Relaxed structures from a DFT study of As on S's site in Ge4Se3S (P-1)

They can include metastable forms and reference structures, such as a clean host or a free molecule. Learned potentials proposed many of the starting structures, and made any amorphous part.

A periodic cell (AsGe72S17Se54, charge -1), relaxed in r2SCAN+rVV10:
144
Lattice="7.2487 8.5952 -10.8559 7.1351 8.7137 10.8612 10.3895 -8.62 10.8881" pbc="T T T"
S 5.444 6.395 -7.034
Ge 10.351 9.749 -6.717
Ge 7.782 6.863 -6.48
Ge 13.416 4.632 -4.085
Ge 9.984 7.619 -4.061
Ge 12.349 10.405 -4.092
Ge 7.506 4.668 -4.033
As 6.63 7.883 -3.955
Se 10.032 5.07 -3.815
S 12.405 7.989 -3.775
Se 4.69 2.157 -1.617
Se 10.561 2.179 -1.618
Se 7.116 5.045 -1.552
Se 12.973 5.087 -1.595
Se 9.527 7.949 -1.58
Se 11.923 10.859 -1.596
Ge 6.975 7.613 -1.486
Ge 2.167 1.84 -1.408
Ge 8.031 1.845 -1.415
Ge 13.92 1.839 -1.397
Ge 12.841 7.631 -1.415
Ge 11.771 13.394 -1.409
Ge 4.602 4.699 -1.334
Ge 10.469 4.713 -1.325
Ge 9.409 10.487 -1.34
Ge 6.052 1.044 1.375
Ge 11.944 1.04 1.389
Ge 17.817 1.042 1.374
Ge 10.857 6.82 1.379
Ge 16.734 6.824 1.386
Ge 15.64 12.649 1.378
Ge 8.502 3.909 1.465
Ge 14.383 3.904 1.476
Ge 13.294 9.695 1.464
Se 3.545 0.689 1.651
Se 9.437 0.676 1.655
Se 15.317 0.661 1.671
Se 5.972 3.582 1.673
Se 11.852 3.579 1.682
Se 17.723 3.583 1.673
Se 8.354 6.446 1.656
Se 14.228 6.442 1.662
Se 10.766 9.358 1.673
Se 16.643 9.359 1.67
Se 13.135 12.233 1.66
Se 15.529 15.152 1.74
S 4.128 -2.218 3.823
S 10.007 -2.23 3.829
S 8.942 3.541 3.831
S 14.821 3.545 3.84
S 3.056 3.579 3.804
Se 5.389 6.499 3.843
S 7.844 9.323 3.796
S 13.734 9.331 3.831
Se 6.465 0.709 3.873
Se 12.349 0.704 3.884
Se 18.218 0.76 3.876
Se 11.274 6.484 3.878
Se 17.144 6.489 3.883
Se 10.163 12.257 3.859
Se 16.053 12.268 3.877
Ge 8.992 1.114 4.146
Ge 5.435 3.95 4.15
Ge 7.909 6.904 4.141
Ge 12.684 12.691 4.148
Ge 6.504 -1.845 4.154
Ge 12.406 -1.847 4.181
Ge 14.874 1.119 4.171
Ge 11.324 3.932 4.169
Ge 17.205 3.92 4.186
Ge 13.797 6.906 4.151
Ge 19.664 6.895 4.151
Ge 10.22 9.71 4.152
Ge 16.119 9.719 4.157
Ge 18.569 12.674 4.155
Ge 14.538 -1.062 6.699
Ge 16.89 1.778 6.717
Ge 13.456 4.748 6.75
Ge 12.065 -3.998 6.779
Ge 8.641 -1 6.767
Ge 10.986 1.79 6.76
Ge 19.346 4.747 6.769
Ge 7.576 4.768 6.75
Ge 9.895 7.571 6.764
Ge 15.761 7.567 6.774
Ge 21.652 7.562 6.78
Ge 12.361 10.533 6.756
Ge 18.234 10.537 6.761
Se 8.689 -3.558 7.041
Se 7.63 2.22 7.038
Se 13.514 2.194 7.031
Se 19.419 2.213 7.048
Se 12.415 7.975 7.041
Se 18.289 7.988 7.046
Se 14.572 -3.62 7.053
S 11.021 -0.632 7.083
S 9.956 5.147 7.09
S 15.831 5.149 7.09
S 21.725 5.143 7.111
S 14.731 10.919 7.089
S 20.617 10.919 7.1
Se 9.197 -6.431 9.245
Se 14.007 -0.683 9.209
Se 16.434 2.24 9.226
Se 7.048 5.121 9.235
Se 12.922 5.093 9.24
Se 11.616 -3.532 9.266
Se 8.123 -0.649 9.253
Se 10.555 2.242 9.257
Se 18.8 5.106 9.25
Se 9.458 8.018 9.257
Se 15.332 8.015 9.262
Se 21.21 8.015 9.27
Ge 11.49 -0.984 9.45
Ge 9.111 -3.891 9.539
Ge 13.941 1.843 9.527
Ge 8.046 1.886 9.539
Ge 10.397 4.778 9.461
Ge 16.265 4.767 9.456
Ge 6.957 7.65 9.543
Ge 12.832 7.629 9.539
Ge 18.702 7.637 9.544
Ge 15.366 -1.789 12.218
Ge 14.27 3.989 12.236
Ge 20.148 3.985 12.244
Ge 12.995 -4.688 12.319
Ge 11.919 1.087 12.312
Ge 17.799 1.068 12.302
Ge 16.707 6.845 12.327
Ge 22.595 6.837 12.342
Ge 10.779 6.856 12.316
Se 12.855 -2.151 12.516
Se 15.275 0.743 12.522
Se 11.767 3.623 12.516
Se 17.644 3.612 12.514
Se 14.178 6.522 12.531
Se 20.059 6.516 12.536
S 12.362 0.725 14.683
Se 14.682 3.651 14.736
Ge 14.744 1.099 15.006
Ge 17.209 4.063 15.006
Ge 16.87 1.921 17.626
Se 16.925 -0.627 17.922
S 19.248 2.293 17.972

A periodic cell (AsGe72S17Se54, atomic moments summing to 0.7 μB), relaxed in r2SCAN+rVV10:
144
Lattice="7.2487 8.5952 -10.8559 7.1351 8.7137 10.8612 10.3895 -8.62 10.8881" pbc="T T T"
S 5.46 6.381 -7.046
Se 7.852 9.367 -7.033
Ge 7.781 6.863 -6.434
Ge 7.541 4.639 -4.083
Ge 13.429 4.632 -4.104
Ge 10.023 7.602 -4.108
As 6.623 7.903 -3.975
Se 10.06 5.055 -3.831
S 12.426 7.981 -3.794
Se 4.701 2.17 -1.648
Se 10.579 2.178 -1.632
Se 7.12 5.06 -1.594
Se 12.986 5.085 -1.613
Se 9.526 7.952 -1.624
Se 11.919 10.859 -1.631
Ge 6.989 7.615 -1.491
Ge 2.178 1.847 -1.433
Ge 8.049 1.847 -1.424
Ge 13.931 1.841 -1.412
Ge 12.854 7.626 -1.427
Ge 9.412 10.486 -1.354
Ge 11.777 13.395 -1.428
Ge 4.613 4.706 -1.349
Ge 10.485 4.711 -1.335
Ge 17.839 1.02 1.349
Ge 15.658 12.649 1.348
Ge 6.067 1.032 1.356
Ge 11.954 1.033 1.365
Ge 10.881 6.806 1.369
Ge 16.755 6.804 1.368
Ge 13.314 9.689 1.444
Ge 8.521 3.894 1.456
Ge 14.395 3.899 1.458
Se 3.561 0.679 1.629
Se 9.452 0.659 1.645
Se 8.377 6.432 1.635
Se 14.249 6.436 1.645
Se 13.154 12.228 1.637
Se 15.339 0.65 1.658
Se 5.991 3.57 1.655
Se 11.867 3.57 1.67
Se 17.746 3.557 1.674
Se 10.787 9.345 1.654
Se 16.667 9.335 1.661
Se 15.551 15.136 1.749
S 4.148 -2.23 3.797
S 10.028 -2.231 3.822
S 8.952 3.529 3.822
S 14.826 3.532 3.828
S 3.071 3.569 3.783
Se 5.401 6.49 3.823
S 7.86 9.314 3.777
S 13.754 9.328 3.81
Se 10.18 12.249 3.837
Se 16.073 12.252 3.847
Se 6.478 0.699 3.854
Se 12.363 0.704 3.864
Se 11.292 6.474 3.867
Se 17.16 6.478 3.874
Ge 6.517 -1.858 4.141
Ge 3.122 1.14 4.111
Ge 9.003 1.1 4.134
Ge 14.884 1.109 4.149
Ge 5.448 3.941 4.129
Ge 7.921 6.893 4.12
Ge 13.816 6.9 4.133
Ge 10.236 9.7 4.133
Ge 16.139 9.71 4.146
Ge 12.701 12.673 4.12
Ge 12.421 -1.843 4.174
Ge 11.334 3.92 4.157
Ge 17.203 3.91 4.181
Ge 14.54 -1.074 6.683
Ge 8.656 -1 6.749
Ge 5.121 1.804 6.73
Ge 10.993 1.789 6.744
Ge 16.908 1.795 6.703
Ge 13.462 4.748 6.731
Ge 7.596 4.76 6.72
Ge 19.354 4.758 6.749
Ge 9.909 7.565 6.74
Ge 12.378 10.525 6.725
Ge 18.251 10.539 6.745
Ge 12.066 -3.995 6.763
Ge 15.771 7.574 6.76
Se 8.698 -3.556 7.032
Se 14.574 -3.613 7.03
Se 7.642 2.21 7.022
Se 13.514 2.195 7.031
Se 19.413 2.22 7.027
Se 12.429 7.974 7.022
Se 18.299 7.99 7.034
S 11.031 -0.63 7.079
S 9.97 5.142 7.069
S 21.728 5.146 7.089
S 15.833 5.156 7.084
S 14.75 10.908 7.073
S 20.632 10.919 7.084
Se 9.208 -6.425 9.223
Se 11.626 -3.529 9.247
Se 8.132 -0.652 9.235
Se 14.019 -0.681 9.172
Se 10.56 2.247 9.239
Se 16.438 2.242 9.19
Se 7.054 5.121 9.207
Se 12.927 5.094 9.222
Se 18.806 5.108 9.229
Se 9.469 8.025 9.235
Se 15.346 8.021 9.25
Se 21.214 8.018 9.254
Ge 11.501 -0.984 9.442
Ge 10.403 4.781 9.443
Ge 16.275 4.773 9.443
Ge 9.119 -3.89 9.529
Ge 13.948 1.843 9.516
Ge 8.054 1.883 9.525
Ge 6.972 7.649 9.528
Ge 12.844 7.63 9.523
Ge 18.71 7.641 9.529
Ge 15.383 -1.802 12.206
Ge 14.289 3.98 12.215
Ge 20.171 3.974 12.226
Ge 13.013 -4.701 12.302
Ge 11.937 1.076 12.296
Ge 17.82 1.055 12.29
Ge 10.786 6.843 12.29
Ge 16.73 6.834 12.314
Ge 22.628 6.825 12.328
Se 12.876 -2.164 12.505
Se 15.295 0.73 12.509
Se 11.788 3.611 12.5
Se 17.669 3.597 12.505
Se 14.204 6.51 12.521
Se 20.093 6.504 12.539
S 12.378 0.717 14.668
Se 14.703 3.647 14.719
Ge 12.427 -1.707 14.997
Ge 14.755 1.096 14.996
Ge 11.335 4.069 14.993
Ge 17.223 4.062 14.996
Ge 14.411 -1.025 17.622
Ge 16.878 1.922 17.605
Se 16.931 -0.624 17.906
S 19.258 2.3 17.944

A periodic cell (AsGe32S7Se24, charge +1), relaxed in HSE06:
64
Lattice="-11.7588 0.0165 -0.0215 3.5389 -2.9523 -10.8487 -3.7098 -11.5476 0.0072" pbc="T T T"
Ge -11.778 -13.439 -9.481
Ge -5.938 -13.396 -9.55
Ge -6.936 -7.679 -9.484
Ge -1.048 -7.662 -9.505
Ge -4.581 -4.763 -9.472
Ge -9.324 -10.582 -9.436
Ge -3.452 -10.568 -9.43
Ge 1.304 -4.761 -9.414
Se -8.432 -13.779 -9.221
Se -2.53 -13.809 -9.173
Se -5.983 -10.873 -9.207
Se -0.08 -10.934 -9.181
Se -9.439 -8.033 -9.24
Se -3.546 -8.029 -9.196
Se -7.089 -5.139 -9.242
Se -1.188 -5.122 -9.219
S -8.889 -10.917 -7.065
S -3.017 -10.901 -7.058
S -4.163 -5.122 -7.091
Se -6.552 -7.97 -6.985
Se -0.639 -8.006 -7.012
S -9.89 -5.226 -7.013
Se -7.651 -2.244 -6.987
Se -1.799 -2.188 -7.044
Ge -7.456 -4.777 -6.758
Ge -1.786 -4.716 -6.765
Ge -8.834 -13.322 -6.713
Ge -3.004 -13.29 -6.698
Ge -6.509 -10.528 -6.717
Ge -0.63 -10.548 -6.696
Ge -9.875 -7.701 -6.732
Ge -4.057 -7.512 -6.692
Ge 0.591 -4.379 -4.984
Ge -6.841 -12.654 -4.156
Ge -2.03 -6.952 -4.166
Ge -12.856 -12.574 -4.081
Ge -10.259 -9.756 -4.123
Ge -4.413 -9.7 -4.094
Ge -7.903 -6.912 -4.061
Ge -5.443 -3.965 -4.081
Se -11.256 -6.651 -3.923
S -3.038 -3.549 -3.924
Se -10.285 -12.311 -3.812
Se -4.332 -12.237 -3.821
S -7.873 -9.327 -3.781
S -2.03 -9.315 -3.763
Se -5.365 -6.501 -3.827
As -9.383 -3.503 -3.409
Se -11.399 -3.489 -1.911
Se -2.417 -6.373 -1.665
Ge -2.329 -3.875 -1.684
Se -3.585 -0.686 -1.662
Se -10.801 -9.329 -1.635
Se -4.905 -9.336 -1.606
Se -5.81 -3.595 -1.587
Se -9.495 -0.513 -1.608
Se -8.272 -6.551 -1.549
Ge -7.43 -9.695 -1.411
Ge -13.337 -9.553 -1.411
Ge -10.814 -6.8 -1.361
Ge -4.937 -6.795 -1.324
Ge -6.065 -1.055 -1.343
Ge -0.157 -1.073 -1.345
Ge -8.265 -4.073 -1.084

A periodic cell (AsGe32S7Se24, net moment 1 μB), relaxed in HSE06:
64
Lattice="-11.7588 0.0165 -0.0215 3.5389 -2.9523 -10.8487 -3.7098 -11.5476 0.0072" pbc="T T T"
Ge -11.772 -13.417 -9.558
Ge -6.963 -7.609 -9.551
Ge -5.89 -13.429 -9.51
Ge -9.329 -10.548 -9.464
Ge -1.09 -7.658 -9.505
Ge -4.566 -4.8 -9.459
Ge -3.443 -10.569 -9.409
Ge 1.346 -4.797 -9.432
Se -9.46 -8.013 -9.252
Se -8.389 -13.807 -9.236
Se -2.503 -13.81 -9.211
Se -5.965 -10.902 -9.194
Se -0.087 -10.904 -9.239
Se -3.578 -8.043 -9.182
Se -7.064 -5.109 -9.217
Se -1.172 -5.129 -9.217
S -8.885 -10.908 -7.092
S -9.994 -5.133 -7.077
S -4.101 -5.14 -7.09
Se -7.636 -2.171 -7.055
S -2.982 -10.943 -7.048
Se -6.563 -7.96 -7.045
Se -0.656 -7.997 -7.008
Se -1.753 -2.217 -7.019
Ge -8.82 -13.315 -6.739
Ge -2.941 -13.344 -6.707
Ge -12.359 -10.535 -6.748
Ge -6.513 -10.498 -6.722
Ge -9.904 -7.551 -6.746
Ge -4.052 -7.531 -6.706
Ge -1.712 -4.754 -6.725
Ge -7.641 -4.694 -6.644
Ge -11.284 -4.05 -4.27
Ge -8.911 -1.175 -4.265
Ge -4.358 -9.752 -4.129
Ge -10.212 -9.727 -4.132
Ge -2.023 -6.97 -4.138
Ge -3.125 -1.137 -4.114
Ge -7.95 -6.86 -4.037
Ge -5.519 -3.899 -4.015
Se -11.267 -6.564 -3.858
As -8.787 -3.692 -3.949
Se -10.133 -12.268 -3.839
Se -4.309 -12.281 -3.842
S -1.982 -9.363 -3.788
S -7.857 -9.307 -3.788
Se -5.441 -6.437 -3.816
S -3.104 -3.536 -3.791
Se -11.816 -3.607 -1.763
Se -2.471 -6.452 -1.653
Se -9.405 -0.718 -1.738
Se -10.769 -9.371 -1.637
Se -4.889 -9.35 -1.645
Se -3.551 -0.666 -1.613
Se -8.341 -6.49 -1.536
Ge -8.452 -3.958 -1.482
Ge -2.572 -3.91 -1.451
Se -5.942 -3.572 -1.523
Ge -13.283 -9.748 -1.448
Ge -7.407 -9.677 -1.427
Ge -0.118 -1.12 -1.36
Ge -10.857 -6.843 -1.341
Ge -4.956 -6.83 -1.318
Ge -6.05 -1.031 -1.324

A periodic cell (AsGe32S7Se24, charge -1), relaxed in HSE06:
64
Lattice="-11.7588 0.0165 -0.0215 3.5389 -2.9523 -10.8487 -3.7098 -11.5476 0.0072" pbc="T T T"
Ge -6.977 -7.556 -9.598
Ge -11.735 -13.449 -9.527
Ge -5.89 -13.448 -9.523
Ge -9.321 -10.514 -9.463
Ge -1.057 -7.687 -9.515
Ge -4.601 -4.801 -9.504
Ge -3.419 -10.591 -9.432
Ge 1.411 -4.828 -9.388
Se -1.122 -5.164 -9.259
Se -8.386 -13.8 -9.226
Se -2.471 -13.834 -9.219
Se -5.938 -10.926 -9.226
Se -0.069 -10.917 -9.235
Se -3.556 -8.066 -9.227
Se -9.475 -7.984 -9.227
Se -7.057 -5.099 -9.198
S -2.971 -10.959 -7.068
S -8.851 -10.889 -7.098
Se -6.528 -7.979 -7.086
S -4.051 -5.175 -7.134
Se -0.669 -8.008 -7.01
S -10.057 -5.112 -7.02
Se -1.726 -2.253 -7.041
Se -7.637 -2.104 -7.014
Ge -6.47 -10.488 -6.757
Ge -4.029 -7.552 -6.752
Ge -1.677 -4.804 -6.768
Ge -2.923 -13.364 -6.729
Ge -8.821 -13.292 -6.735
Ge -12.349 -10.55 -6.746
Ge -9.922 -7.519 -6.719
Ge -7.779 -4.558 -6.235
Ge -12.685 -12.648 -4.225
Ge 0.375 -4.021 -4.208
Ge -4.348 -9.775 -4.131
Ge -10.227 -9.732 -4.137
Ge -2.031 -6.965 -4.138
Ge -7.931 -6.899 -4.081
Ge -5.482 -3.935 -4.072
Ge -3.1 -1.151 -4.147
As -8.901 -3.612 -3.975
Se -10.155 -12.258 -3.856
Se -11.288 -6.542 -3.856
Se -4.292 -12.3 -3.804
S -1.983 -9.354 -3.765
S -7.857 -9.316 -3.802
Se -5.422 -6.475 -3.82
S -3.101 -3.552 -3.789
Se -4.89 -9.361 -1.652
Se -11.846 -3.617 -1.715
Se -9.403 -0.697 -1.707
Se -3.549 -0.671 -1.656
Se -10.763 -9.374 -1.65
Se -8.345 -6.481 -1.605
Se -2.485 -6.445 -1.646
Se -5.955 -3.579 -1.607
Ge -8.472 -3.937 -1.496
Ge -13.28 -9.728 -1.425
Ge -7.404 -9.693 -1.436
Ge -2.605 -3.912 -1.427
Ge -10.852 -6.843 -1.346
Ge -4.968 -6.841 -1.324
Ge -0.11 -1.132 -1.285
Ge -6.048 -1.043 -1.349

A periodic cell (AsGe32S7Se24, charge +1), relaxed in DD-RSH-CAM:
64
Lattice="-11.7588 0.0165 -0.0215 3.5389 -2.9523 -10.8487 -3.7098 -11.5476 0.0072" pbc="T T T"
Ge -5.939 -13.397 -9.562
Ge -11.78 -13.441 -9.49
Ge -6.935 -7.682 -9.494
Ge -1.047 -7.662 -9.515
Ge -4.58 -4.766 -9.478
Ge -9.321 -10.586 -9.44
Ge -3.449 -10.57 -9.435
Ge 1.307 -4.765 -9.426
Se -8.437 -13.778 -9.221
Se -2.534 -13.81 -9.17
Se -5.984 -10.871 -9.207
Se -0.081 -10.933 -9.181
Se -9.441 -8.034 -9.242
Se -3.547 -8.028 -9.193
Se -7.09 -5.139 -9.247
Se -1.189 -5.12 -9.22
S -8.892 -10.916 -7.06
S -3.018 -10.898 -7.055
S -4.167 -5.12 -7.088
Se -6.556 -7.967 -6.984
Se -0.641 -8.001 -7.012
S -9.887 -5.229 -7.018
Se -7.656 -2.244 -6.986
Se -1.803 -2.184 -7.044
Ge -7.453 -4.781 -6.751
Ge -1.788 -4.716 -6.756
Ge -8.835 -13.322 -6.703
Ge -3.006 -13.287 -6.685
Ge -6.51 -10.529 -6.707
Ge -0.63 -10.546 -6.686
Ge -9.873 -7.702 -6.722
Ge -4.058 -7.509 -6.678
Ge 0.593 -4.378 -4.997
Ge -6.841 -12.656 -4.168
Ge -2.032 -6.952 -4.174
Ge -12.855 -12.577 -4.094
Ge -10.258 -9.754 -4.133
Ge -4.413 -9.7 -4.102
Ge -7.903 -6.911 -4.069
Ge -5.445 -3.962 -4.088
Se -11.256 -6.65 -3.921
S -3.037 -3.551 -3.928
Se -10.282 -12.312 -3.815
Se -4.329 -12.239 -3.821
S -7.872 -9.328 -3.787
S -2.03 -9.316 -3.767
Se -5.361 -6.502 -3.826
As -9.371 -3.51 -3.412
Se -11.406 -3.495 -1.914
Se -2.415 -6.371 -1.662
Ge -2.334 -3.87 -1.678
Se -3.583 -0.686 -1.663
Se -10.8 -9.33 -1.634
Se -4.903 -9.337 -1.604
Se -5.804 -3.594 -1.584
Se -9.494 -0.515 -1.611
Se -8.268 -6.553 -1.547
Ge -7.433 -9.691 -1.407
Ge -13.34 -9.552 -1.407
Ge -10.813 -6.797 -1.348
Ge -4.936 -6.793 -1.312
Ge -6.065 -1.052 -1.334
Ge -0.158 -1.076 -1.335
Ge -8.261 -4.072 -1.07

A periodic cell (AsGe32S7Se24, net moment 1 μB), relaxed in DD-RSH-CAM:
64
Lattice="-11.7588 0.0165 -0.0215 3.5389 -2.9523 -10.8487 -3.7098 -11.5476 0.0072" pbc="T T T"
Ge -11.772 -13.418 -9.57
Ge -6.965 -7.61 -9.561
Ge -5.892 -13.431 -9.519
Ge -9.327 -10.55 -9.467
Ge -1.092 -7.66 -9.516
Ge -4.563 -4.803 -9.462
Ge -3.441 -10.572 -9.412
Ge 1.35 -4.801 -9.436
Se -9.466 -8.013 -9.253
Se -8.393 -13.807 -9.235
Se -2.505 -13.811 -9.213
Se -5.967 -10.902 -9.195
Se -0.09 -10.903 -9.243
Se -3.583 -8.043 -9.181
Se -7.065 -5.108 -9.223
Se -1.172 -5.128 -9.218
S -8.887 -10.905 -7.087
S -9.995 -5.132 -7.073
S -4.102 -5.138 -7.084
Se -7.638 -2.166 -7.058
S -2.984 -10.941 -7.043
Se -6.567 -7.956 -7.044
Se -0.661 -7.994 -7.007
Se -1.757 -2.215 -7.016
Ge -8.82 -13.313 -6.728
Ge -2.941 -13.343 -6.696
Ge -12.359 -10.536 -6.74
Ge -6.513 -10.496 -6.713
Ge -9.905 -7.55 -6.736
Ge -4.054 -7.529 -6.694
Ge -1.712 -4.755 -6.715
Ge -7.641 -4.692 -6.627
Ge -11.283 -4.051 -4.277
Ge -8.91 -1.178 -4.275
Ge -4.358 -9.753 -4.138
Ge -10.211 -9.726 -4.141
Ge -2.024 -6.97 -4.149
Ge -3.125 -1.139 -4.124
Ge -7.95 -6.861 -4.045
Ge -5.519 -3.897 -4.024
As -8.779 -3.702 -3.962
Se -11.266 -6.568 -3.86
Se -10.129 -12.27 -3.841
Se -4.305 -12.285 -3.843
S -1.981 -9.362 -3.793
S -7.854 -9.309 -3.793
Se -5.437 -6.44 -3.818
S -3.102 -3.538 -3.796
Se -11.817 -3.608 -1.761
Se -2.467 -6.451 -1.653
Se -9.401 -0.715 -1.738
Se -10.766 -9.372 -1.635
Se -4.887 -9.35 -1.644
Se -3.546 -0.666 -1.612
Se -8.336 -6.492 -1.534
Ge -8.459 -3.952 -1.474
Se -5.94 -3.574 -1.522
Ge -13.286 -9.743 -1.445
Ge -7.409 -9.675 -1.424
Ge -2.576 -3.905 -1.447
Ge -10.854 -6.84 -1.332
Ge -4.956 -6.828 -1.308
Ge -0.116 -1.119 -1.348
Ge -6.048 -1.032 -1.315

A periodic cell (AsGe32S7Se24, charge -1), relaxed in DD-RSH-CAM:
64
Lattice="-11.7588 0.0165 -0.0215 3.5389 -2.9523 -10.8487 -3.7098 -11.5476 0.0072" pbc="T T T"
Ge -6.98 -7.558 -9.61
Ge -11.736 -13.45 -9.54
Ge -5.891 -13.449 -9.533
Ge -9.319 -10.517 -9.468
Ge -1.058 -7.689 -9.524
Ge -4.597 -4.803 -9.508
Ge -3.416 -10.595 -9.435
Ge 1.414 -4.831 -9.393
Se -1.122 -5.162 -9.261
Se -8.39 -13.8 -9.225
Se -2.474 -13.834 -9.219
Se -5.939 -10.925 -9.227
Se -0.071 -10.916 -9.239
Se -3.559 -8.067 -9.224
Se -9.48 -7.984 -9.227
Se -7.058 -5.097 -9.203
S -2.972 -10.957 -7.063
S -8.851 -10.887 -7.094
Se -6.531 -7.976 -7.087
S -4.052 -5.173 -7.13
Se -0.673 -8.005 -7.009
S -10.057 -5.111 -7.018
Se -1.73 -2.25 -7.041
Se -7.639 -2.102 -7.017
Ge -1.677 -4.804 -6.76
Ge -2.923 -13.363 -6.72
Ge -8.821 -13.289 -6.723
Ge -12.349 -10.552 -6.738
Ge -6.471 -10.487 -6.748
Ge -9.923 -7.517 -6.707
Ge -4.029 -7.55 -6.741
Ge -7.775 -4.561 -6.232
Ge -12.685 -12.644 -4.236
Ge 0.369 -4.024 -4.217
Ge -3.1 -1.153 -4.159
Ge -4.348 -9.776 -4.141
Ge -10.226 -9.731 -4.147
Ge -2.033 -6.968 -4.15
Ge -7.931 -6.898 -4.09
Ge -5.483 -3.935 -4.079
As -8.9 -3.614 -3.971
Se -10.152 -12.259 -3.857
Se -11.286 -6.546 -3.856
Se -4.289 -12.304 -3.804
S -1.982 -9.356 -3.769
S -7.856 -9.316 -3.807
Se -5.419 -6.477 -3.82
S -3.102 -3.554 -3.793
Se -4.889 -9.363 -1.652
Se -11.846 -3.62 -1.714
Se -9.399 -0.695 -1.709
Se -3.546 -0.67 -1.659
Se -10.761 -9.375 -1.649
Se -8.341 -6.482 -1.603
Se -2.482 -6.444 -1.647
Se -5.953 -3.58 -1.604
Ge -8.471 -3.937 -1.479
Ge -13.282 -9.724 -1.42
Ge -7.407 -9.689 -1.432
Ge -2.609 -3.908 -1.422
Ge -10.851 -6.841 -1.334
Ge -4.967 -6.84 -1.313
Ge -0.108 -1.132 -1.273
Ge -6.047 -1.041 -1.338
